Relaxed structures from a DFT study of gaseous Mo(CO)5(PMe3); name: pentacarbonyl(trimethylphosphine)molybdenum

They can include metastable forms and fragments. An ion may have rearranged or come apart. Learned potentials proposed many of the starting structures.

The neutral form of Mo(CO)5(PMe3) (8 C, 9 H, 1 Mo, 5 O and 1 P atoms, singlet), relaxed in ωB97X-D3(BJ):
24
pbc="F F F"
Mo 1.581 -0.162 0.118
C 1.53 1.021 1.783
O 1.484 1.684 2.715
C 1.578 -1.353 -1.544
O 1.562 -2.02 -2.475
C 3.595 -0.302 0.245
O 4.737 -0.375 0.314
C 1.714 1.494 -1.068
O 1.75 2.425 -1.735
C 1.346 -1.817 1.297
O 1.192 -2.742 1.954
C -1.873 -1.038 0.977
P -0.863 0.069 -0.057
C -1.569 -0.194 -1.716
C -1.52 1.712 0.379
H -1.652 -2.083 0.715
H -2.949 -0.849 0.843
H -1.607 -0.889 2.034
H -1.096 0.502 -2.424
H -1.35 -1.219 -2.048
H -2.658 -0.035 -1.723
H -1.261 1.944 1.422
H -2.614 1.755 0.259
H -1.055 2.472 -0.266

The cation of Mo(CO)5(PMe3) (8 C, 9 H, 1 Mo, 5 O and 1 P atoms, charge +1, doublet), relaxed in ωB97X-D3(BJ):
24
pbc="F F F"
Mo 1.581 -0.146 0.141
C 1.614 1.411 1.538
O 1.608 2.272 2.273
C 1.435 -1.694 -1.246
O 1.326 -2.549 -1.981
C 3.686 -0.34 0.106
O 4.811 -0.445 0.07
C 1.72 1.394 -1.256
O 1.769 2.254 -1.992
C 1.331 -1.669 1.552
O 1.168 -2.505 2.297
C -1.865 -1.259 0.726
P -0.911 0.083 -0.03
C -1.477 0.118 -1.754
C -1.6 1.594 0.696
H -1.573 -2.222 0.282
H -2.943 -1.103 0.566
H -1.669 -1.297 1.808
H -1.024 0.966 -2.287
H -1.194 -0.813 -2.267
H -2.572 0.221 -1.787
H -1.399 1.617 1.777
H -2.688 1.636 0.536
H -1.136 2.477 0.233

The anion of Mo(CO)5(PMe3) (8 C, 9 H, 1 Mo, 5 O and 1 P atoms, charge -1, doublet), relaxed in ωB97X-D3(BJ):
24
pbc="F F F"
Mo 1.645 -0.164 0.12
C 1.569 1.004 1.783
O 1.554 1.674 2.74
C 1.628 -1.331 -1.545
O 1.642 -2.001 -2.501
C 3.62 -0.297 0.252
O 4.771 -0.373 0.328
C 1.783 1.496 -1.047
O 1.886 2.45 -1.715
C 1.406 -1.818 1.281
O 1.294 -2.769 1.949
C -1.94 -1.021 0.992
P -0.909 0.065 -0.061
C -1.639 -0.219 -1.715
C -1.576 1.718 0.352
H -1.706 -2.069 0.75
H -3.021 -0.843 0.864
H -1.659 -0.855 2.043
H -1.159 0.47 -2.426
H -1.399 -1.244 -2.035
H -2.731 -0.069 -1.732
H -1.29 1.962 1.386
H -2.671 1.775 0.244
H -1.098 2.458 -0.308
